Relaxed structures: P42/mnm MgF2(101) on Pa-3 SrN2O6(111)

4 cells of MgF2(101) on 1 of SrN2O6(111), with [1-2-1] along [10-1]; the film is strained by +2.6% and −1.1% in the plane and −0.5% along its normal. The learned potential PET-MAD placed the film on the substrate, for up to three pairs of terminations. DFT then relaxed up to 6 Å on each side of the interface, with the rest of the substrate held and the rest of the film rigid, and the same atoms of each slab alone.

The interface (128 F, 64 Mg, 40 N, 120 O and 20 Sr atoms), relaxed in r2SCAN+rVV10:
372
Lattice="10.8668 0 0 -5.4334 9.411 0 0 0 56" pbc="T T F"
O 3.215 0.15 7.103
O 9.084 2.728 7.103
O -0.435 4.435 7.066
O 3.958 6.554 7.116
O 1.803 6.835 7.067
O -1.39 7.548 7.074
N -1.194 3.676 7.666
N 2.841 6.573 7.673
N -1.676 8.588 7.667
N 10.862 0.001 8.904
O 0.133 1.245 8.897
O 5.485 1.887 8.887
N 5.423 3.137 8.88
O 4.313 3.709 8.866
O -1.384 3.849 8.915
O 6.475 3.813 8.904
O 2.78 6.302 8.919
O -4.432 8.673 8.923
O -1.418 8.677 8.913
O 4.282 8.912 8.916
Sr 0.001 6.27 8.989
Sr 2.748 1.503 9.233
Sr 8.182 1.635 9.242
Sr 5.358 6.277 9.243
O 1.436 3.828 9.443
O -2.846 6.251 9.444
O 1.385 8.742 9.441
N 1.74 4.094 10.624
N -2.757 5.862 10.626
N 1.01 8.867 10.625
O 1.282 5.104 11.189
O -1.647 5.758 11.18
O 0.363 7.965 11.19
O 6.731 0.505 11.258
O 2.517 3.327 11.258
O 7.064 5.58 11.269
O 1.636 0.548 11.52
O 3.798 0.615 11.49
O 9.589 1.15 11.52
O 8.439 2.986 11.494
O 4.064 5.812 11.497
O 5.077 7.727 11.525
N 2.731 0.372 12.099
N 9.182 2.183 12.096
N 4.389 6.857 12.098
O -1.352 2.412 13.277
O 4.021 7.034 13.277
O -2.668 9.376 13.277
O 4.319 2.55 13.472
O 6.499 2.466 13.472
N 5.433 3.137 13.471
O 5.482 4.396 13.472
Sr 0 0 13.618
Sr 5.433 0 13.618
Sr -2.717 4.705 13.618
Sr 2.717 4.705 13.618
O -0.048 5.015 13.765
N 0 6.274 13.766
O -1.066 6.945 13.765
O 1.114 6.861 13.765
O 8.102 0.035 13.959
O 1.413 2.377 13.959
O 6.786 6.999 13.959
N 1.026 2.545 15.146
N -3.743 7.25 15.146
N 2.717 9.027 15.146
O 0.299 1.678 15.7
O -4.129 8.313 15.7
O 3.831 8.831 15.7
O 1.364 3.58 15.778
O -3.015 6.439 15.778
O 1.651 8.803 15.778
O -1.651 3.745 15.894
O 3.015 6.109 15.894
O -1.364 8.968 15.894
O 5.135 1.459 15.973
O 7.036 3.717 15.973
O 4.129 4.235 15.973
N 4.407 0.592 16.526
N 8.15 3.521 16.526
N 3.743 5.298 16.526
O 4.021 0.76 17.713
O 8.198 3.102 17.713
O 4.081 5.549 17.713
O 1.066 5.603 17.908
O -1.114 5.687 17.908
N 0 6.274 17.907
O 0.048 7.532 17.908
Sr 0 3.137 18.055
Sr 5.433 3.137 18.055
Sr -2.717 7.843 18.055
Sr 2.717 7.843 18.055
N 0 0 18.202
O 1.114 0.587 18.201
O 9.801 0.671 18.201
O 5.385 8.152 18.201
O 6.786 0.725 18.396
O 2.668 3.172 18.396
O 6.846 5.514 18.396
N 7.124 0.976 19.582
N 2.717 2.753 19.582
N 6.46 5.682 19.582
O 6.737 2.039 20.136
O 3.831 2.557 20.136
O 5.732 4.815 20.136
O 7.851 0.165 20.215
O 1.651 2.529 20.215
O 6.798 6.717 20.215
O -1.364 2.694 20.33
O 3.783 6.882 20.33
O -2.418 9.245 20.33
O -0.299 4.596 20.409
O 1.603 6.854 20.409
O -1.304 7.372 20.409
N -1.026 3.729 20.963
N 2.717 6.658 20.963
N -1.691 8.435 20.963
O -1.413 3.897 22.15
O 2.765 6.239 22.15
O -1.352 8.686 22.15
N 0 0 22.343
O 0.048 1.259 22.344
O -4.368 8.74 22.344
O 4.319 8.823 22.344
Sr 2.717 1.569 22.491
Sr 8.15 1.569 22.491
Sr 0 6.274 22.491
Sr 5.433 6.274 22.491
O 5.385 1.878 22.637
N 5.433 3.137 22.638
O 6.548 3.724 22.637
O 4.368 3.808 22.637
O 1.352 3.862 22.832
O -2.765 6.309 22.832
O 1.413 8.651 22.832
N 1.717 4.154 24
N -2.697 5.793 23.98
N 0.933 8.841 23.981
O 0.09 8.05 24.441
O 1.384 5.253 24.504
O -1.585 5.517 24.475
O 7.127 5.563 24.633
O 6.737 0.413 24.666
O 2.411 3.358 24.665
O 4.202 5.699 24.738
O 1.602 0.644 24.817
O 5.247 7.61 24.786
O 3.767 0.851 24.853
O 9.536 0.992 24.903
O 8.338 2.809 24.884
N 2.689 0.587 25.428
N 4.595 6.706 25.363
N 9.059 1.982 25.493
O 2.697 0.256 26.638
O 4.318 6.828 26.572
O 9.303 2.16 26.71
O -1.162 7.185 26.692
O -0.138 5.281 26.818
N -0.113 6.524 26.762
O 1.001 7.111 26.789
Sr 8.17 4.542 27.041
Sr 2.538 4.929 27.021
Sr 5.518 9.205 26.971
Sr 5.258 0.117 27.06
O 4.202 2.684 27.184
O 1.041 2.833 27.161
N 5.331 3.22 27.223
O 5.444 4.458 27.243
O -3.851 7.038 27.221
O 6.37 2.495 27.258
O 3.013 8.98 27.282
N 0.431 2.694 28.23
N -3.278 7.339 28.286
N 2.591 8.397 28.287
O -0.265 3.605 28.722
O 3.06 7.317 28.698
O 0.494 1.575 28.798
O -2.522 6.491 28.828
O -3.453 8.464 28.783
O 1.599 8.909 28.864
F 2.196 4.137 29.491
F 7.573 3.974 29.584
F -0.823 8.707 29.553
F 0.621 6.334 29.713
F 4.918 8.747 29.704
F 8.69 1.5 29.808
F 3.515 1.691 29.783
F 5.835 6.114 29.849
Mg 0.353 4.619 30.486
Mg 4.325 7.063 30.516
Mg 0.802 8.068 30.52
Mg -2.418 9.326 30.485
Mg -0.468 1.06 30.568
Mg 7.179 2.293 30.565
Mg 3.616 3.398 30.599
Mg -3.265 5.695 30.586
F 5.482 3.21 31.189
F 6.342 0.624 31.258
F 1.364 0.764 31.283
F -0.273 2.926 31.341
F 3.662 5.308 31.281
F -1.402 5.393 31.256
F -3.077 7.604 31.328
F 2.655 7.89 31.324
F 3.708 0.49 32.279
F 9.562 0.74 32.329
F 7.813 2.886 32.304
F 2.725 3.097 32.289
F 1.001 5.219 32.26
F 5.056 7.574 32.293
F -0.028 7.787 32.264
F 6.834 5.419 32.355
Mg 5.502 0.208 33.032
Mg 2.102 1.359 33.041
Mg 2.79 4.946 33.049
Mg -0.647 6.066 33.014
Mg -4.002 7.279 33.049
Mg -1.244 2.573 33.061
Mg 6.173 3.724 33.061
Mg 3.45 8.446 33.058
F 5.497 2.041 33.793
F 0.53 2.278 33.835
F -1.267 4.39 33.829
F 4.583 4.631 33.812
F 2.797 6.754 33.83
F -2.209 6.981 33.83
F -3.997 9.096 33.829
F 1.861 9.358 33.814
F 2.869 1.911 34.807
F 8.747 2.167 34.812
F 6.93 4.244 34.827
F 1.948 4.521 34.806
F 0.147 6.616 34.79
F 6.019 6.87 34.814
F 4.215 8.965 34.823
F -0.765 9.227 34.807
Mg 8.064 0.471 35.581
Mg 4.668 1.647 35.58
Mg 1.272 2.824 35.581
Mg -2.123 4 35.58
Mg 5.347 5.177 35.581
Mg 1.952 6.353 35.58
Mg -1.445 7.53 35.581
Mg -4.84 8.706 35.58
F 0.605 1.127 36.341
F 6.471 1.374 36.341
F 4.68 3.48 36.341
F -0.321 3.727 36.341
F -2.111 5.832 36.341
F 3.754 6.079 36.341
F 1.964 8.185 36.341
F -3.038 8.432 36.341
F 8.832 0.997 37.332
F 3.832 1.244 37.333
F 2.04 3.349 37.332
F 7.907 3.597 37.333
F 6.115 5.702 37.332
F 1.115 5.95 37.333
F -0.677 8.055 37.332
F 5.19 8.303 37.333
Mg -0.231 0.722 38.093
Mg 7.24 1.899 38.093
Mg 3.844 3.075 38.093
Mg 0.448 4.252 38.093
Mg -2.948 5.428 38.093
Mg 4.523 6.604 38.093
Mg 1.127 7.78 38.093
Mg -2.269 8.957 38.093
F 6.573 0.202 38.854
F 1.572 0.449 38.854
F -0.219 2.554 38.854
F 5.647 2.801 38.854
F 3.856 4.907 38.854
F -1.145 5.154 38.854
F -2.935 7.26 38.854
F 2.93 7.507 38.854
F 3.933 0.071 39.845
F 9.799 0.319 39.845
F 8.008 2.424 39.845
F 3.008 2.672 39.845
F 1.216 4.777 39.845
F 7.083 5.025 39.845
F 5.291 7.13 39.845
F 0.291 7.377 39.845
Mg 2.34 0.974 40.606
Mg -1.055 2.15 40.605
Mg 6.415 3.326 40.606
Mg 3.02 4.503 40.605
Mg -0.376 5.679 40.606
Mg -3.772 6.855 40.605
Mg 3.699 8.032 40.606
Mg 0.303 9.208 40.605
F 5.749 1.629 41.367
F 0.747 1.876 41.366
F -1.043 3.982 41.367
F 4.822 4.229 41.366
F 3.032 6.335 41.367
F -1.969 6.582 41.366
F -3.76 8.688 41.367
F 2.106 8.934 41.366
F 3.108 1.499 42.357
F 8.975 1.747 42.358
F 7.184 3.852 42.357
F 2.183 4.099 42.358
F 0.392 6.205 42.357
F 6.258 6.452 42.358
F 4.467 8.557 42.357
F -0.533 8.805 42.358
Mg 8.308 0.049 43.118
Mg 4.912 1.225 43.118
Mg 1.516 2.401 43.118
Mg -1.879 3.577 43.118
Mg 5.591 4.754 43.118
Mg 2.196 5.93 43.118
Mg -1.201 7.107 43.118
Mg -4.596 8.283 43.118
F 0.85 0.704 43.879
F 6.715 0.951 43.879
F 4.925 3.057 43.879
F -0.077 3.304 43.879
F -1.867 5.41 43.879
F 3.998 5.656 43.879
F 2.208 7.762 43.879
F -2.794 8.009 43.879
F 9.064 0.558 44.891
F 4.096 0.824 44.892
F 2.272 2.91 44.891
F 8.171 3.177 44.892
F 6.347 5.263 44.891
F 1.379 5.529 44.892
F -0.444 7.616 44.891
F 5.454 7.882 44.892
Mg -0.009 0.299 45.644
Mg 7.495 1.494 45.644
Mg 4.066 2.651 45.644
Mg 0.704 3.847 45.644
Mg -2.726 5.004 45.644
Mg 4.779 6.2 45.644
Mg 1.349 7.357 45.644
Mg -2.013 8.552 45.644
F 1.815 0.058 46.341
F -0.002 2.148 46.34
F 5.89 2.41 46.341
F 4.073 4.501 46.34
F -0.902 4.763 46.341
F -2.719 6.854 46.34
F 3.173 7.116 46.341
F 1.356 9.206 46.34
F 8.219 2.022 47.478
F 3.245 2.289 47.478
F 1.427 4.375 47.478
F 7.32 4.642 47.478
F 5.502 6.728 47.478
F 0.529 6.995 47.478
F -1.29 9.081 47.478
F 4.604 9.348 47.478
Mg 2.426 0.565 48.123
Mg -0.744 1.871 48.123
Mg 6.501 2.918 48.123
Mg 3.331 4.223 48.123
Mg -0.291 5.271 48.123
Mg -3.461 6.576 48.123
Mg 3.784 7.624 48.123
Mg 0.614 8.929 48.123
F 5.984 1.243 48.893
F 0.965 1.482 48.898
F -0.807 3.596 48.893
F 5.04 3.834 48.898
F 3.268 5.949 48.893
F -1.751 6.187 48.898
F -3.524 8.302 48.893
F 2.324 8.54 48.898

The strained slab of P42/mnm MgF2(101) alone (128 F and 64 Mg atoms), relaxed in r2SCAN+rVV10:
192
Lattice="10.8668 0 0 -5.4334 9.411 0 0 0 33.6" pbc="T T F"
F 8.642 1.335 7.265
F 3.64 1.584 7.264
F 1.85 3.688 7.264
F 7.715 3.937 7.264
F 5.926 6.041 7.265
F 0.923 6.29 7.264
F -0.866 8.393 7.264
F 4.998 8.643 7.264
Mg -0.511 0.958 8.019
Mg 7.185 2.264 8.019
Mg 3.565 3.31 8.019
Mg 0.393 4.617 8.019
Mg -3.227 5.663 8.019
Mg 4.468 6.97 8.019
Mg 0.848 8.016 8.019
Mg -2.323 9.322 8.019
F 6.36 0.544 8.664
F 1.392 0.813 8.664
F -0.434 2.897 8.664
F 5.467 3.167 8.664
F 3.642 5.249 8.664
F -1.325 5.518 8.664
F -3.15 7.602 8.664
F 2.75 7.872 8.664
F 3.711 0.409 9.81
F 9.624 0.686 9.81
F 7.786 2.762 9.81
F 2.832 3.039 9.81
F 0.994 5.114 9.81
F 6.907 5.391 9.81
F 5.07 7.468 9.81
F 0.116 7.744 9.81
Mg 5.542 0.188 10.494
Mg 2.108 1.343 10.494
Mg -1.25 2.541 10.494
Mg 6.183 3.695 10.494
Mg 2.825 4.893 10.494
Mg -0.608 6.048 10.494
Mg -3.967 7.246 10.494
Mg 3.467 8.401 10.494
F 5.498 2.016 11.246
F 0.547 2.294 11.246
F -1.294 4.369 11.246
F 4.622 4.647 11.246
F 2.781 6.721 11.246
F -2.17 7 11.246
F -4.011 9.074 11.246
F 1.905 9.353 11.246
F 2.871 1.85 12.274
F 8.796 2.133 12.274
F 6.946 4.202 12.274
F 2.004 4.486 12.273
F 0.154 6.555 12.274
F 6.079 6.839 12.274
F 4.229 8.908 12.274
F -0.713 9.192 12.274
Mg 8.086 0.443 13.026
Mg 4.69 1.619 13.025
Mg 1.294 2.796 13.026
Mg -2.101 3.972 13.025
Mg 5.369 5.149 13.026
Mg 1.974 6.324 13.025
Mg -1.423 7.501 13.026
Mg -4.818 8.677 13.025
F 0.627 1.099 13.786
F 6.493 1.345 13.786
F 4.702 3.451 13.786
F -0.299 3.698 13.786
F -2.089 5.804 13.786
F 3.776 6.051 13.786
F 1.986 8.157 13.786
F -3.016 8.404 13.786
F 8.854 0.968 14.777
F 3.854 1.216 14.777
F 2.062 3.321 14.777
F 7.929 3.569 14.777
F 6.137 5.674 14.777
F 1.137 5.921 14.777
F -0.655 8.027 14.777
F 5.212 8.274 14.777
Mg -0.209 0.694 15.538
Mg 7.262 1.871 15.538
Mg 3.866 3.047 15.538
Mg 0.47 4.223 15.538
Mg -2.926 5.399 15.538
Mg 4.545 6.576 15.538
Mg 1.149 7.752 15.538
Mg -2.247 8.929 15.538
F 6.595 0.173 16.299
F 1.594 0.42 16.299
F -0.197 2.526 16.299
F 5.669 2.773 16.299
F 3.878 4.879 16.299
F -1.123 5.126 16.299
F -2.913 7.232 16.299
F 2.952 7.478 16.299
F 3.955 0.043 17.29
F 9.821 0.291 17.29
F 8.03 2.396 17.29
F 3.03 2.643 17.29
F 1.238 4.749 17.29
F 7.105 4.996 17.29
F 5.313 7.101 17.29
F 0.313 7.349 17.29
Mg 2.362 0.945 18.051
Mg -1.033 2.121 18.05
Mg 6.437 3.298 18.051
Mg 3.042 4.474 18.05
Mg -0.354 5.651 18.051
Mg -3.75 6.827 18.05
Mg 3.721 8.004 18.051
Mg 0.325 9.18 18.05
F 5.771 1.601 18.811
F 0.769 1.848 18.811
F -1.021 3.954 18.811
F 4.844 4.2 18.811
F 3.054 6.306 18.811
F -1.947 6.553 18.811
F -3.738 8.659 18.811
F 2.128 8.906 18.811
F 3.13 1.471 19.802
F 8.997 1.718 19.802
F 7.206 3.823 19.802
F 2.205 4.071 19.802
F 0.414 6.176 19.802
F 6.28 6.424 19.802
F 4.489 8.529 19.802
F -0.511 8.777 19.802
Mg 8.33 0.02 20.563
Mg 4.934 1.196 20.563
Mg 1.538 2.373 20.563
Mg -1.857 3.549 20.563
Mg 5.613 4.726 20.563
Mg 2.218 5.902 20.563
Mg -1.179 7.078 20.563
Mg -4.574 8.254 20.563
F 0.872 0.676 21.324
F 6.737 0.922 21.324
F 4.947 3.028 21.324
F -0.055 3.275 21.324
F -1.845 5.381 21.324
F 4.02 5.628 21.324
F 2.23 7.734 21.324
F -2.772 7.981 21.324
F 9.086 0.529 22.336
F 4.118 0.795 22.337
F 2.294 2.882 22.336
F 8.193 3.148 22.337
F 6.369 5.235 22.336
F 1.401 5.501 22.337
F -0.422 7.588 22.336
F 5.476 7.854 22.337
Mg 0.013 0.27 23.089
Mg 7.517 1.466 23.089
Mg 4.088 2.623 23.089
Mg 0.726 3.818 23.089
Mg -2.704 4.976 23.089
Mg 4.801 6.171 23.089
Mg 1.371 7.329 23.089
Mg -1.991 8.524 23.089
F 1.837 0.029 23.785
F 0.02 2.12 23.785
F 5.912 2.382 23.785
F 4.095 4.473 23.785
F -0.88 4.735 23.785
F -2.697 6.825 23.785
F 3.195 7.088 23.785
F 1.378 9.178 23.785
F 8.241 1.994 24.923
F 3.267 2.261 24.923
F 1.449 4.347 24.923
F 7.342 4.614 24.923
F 5.524 6.699 24.923
F 0.551 6.966 24.923
F -1.268 9.052 24.923
F 4.626 9.319 24.923
Mg 2.448 0.537 25.568
Mg -0.722 1.842 25.568
Mg 6.523 2.89 25.568
Mg 3.353 4.195 25.568
Mg -0.269 5.242 25.568
Mg -3.439 6.548 25.568
Mg 3.806 7.595 25.568
Mg 0.636 8.9 25.568
F 6.006 1.215 26.338
F 0.987 1.453 26.343
F -0.785 3.568 26.338
F 5.062 3.806 26.343
F 3.29 5.92 26.338
F -1.729 6.159 26.343
F -3.502 8.273 26.338
F 2.346 8.511 26.343
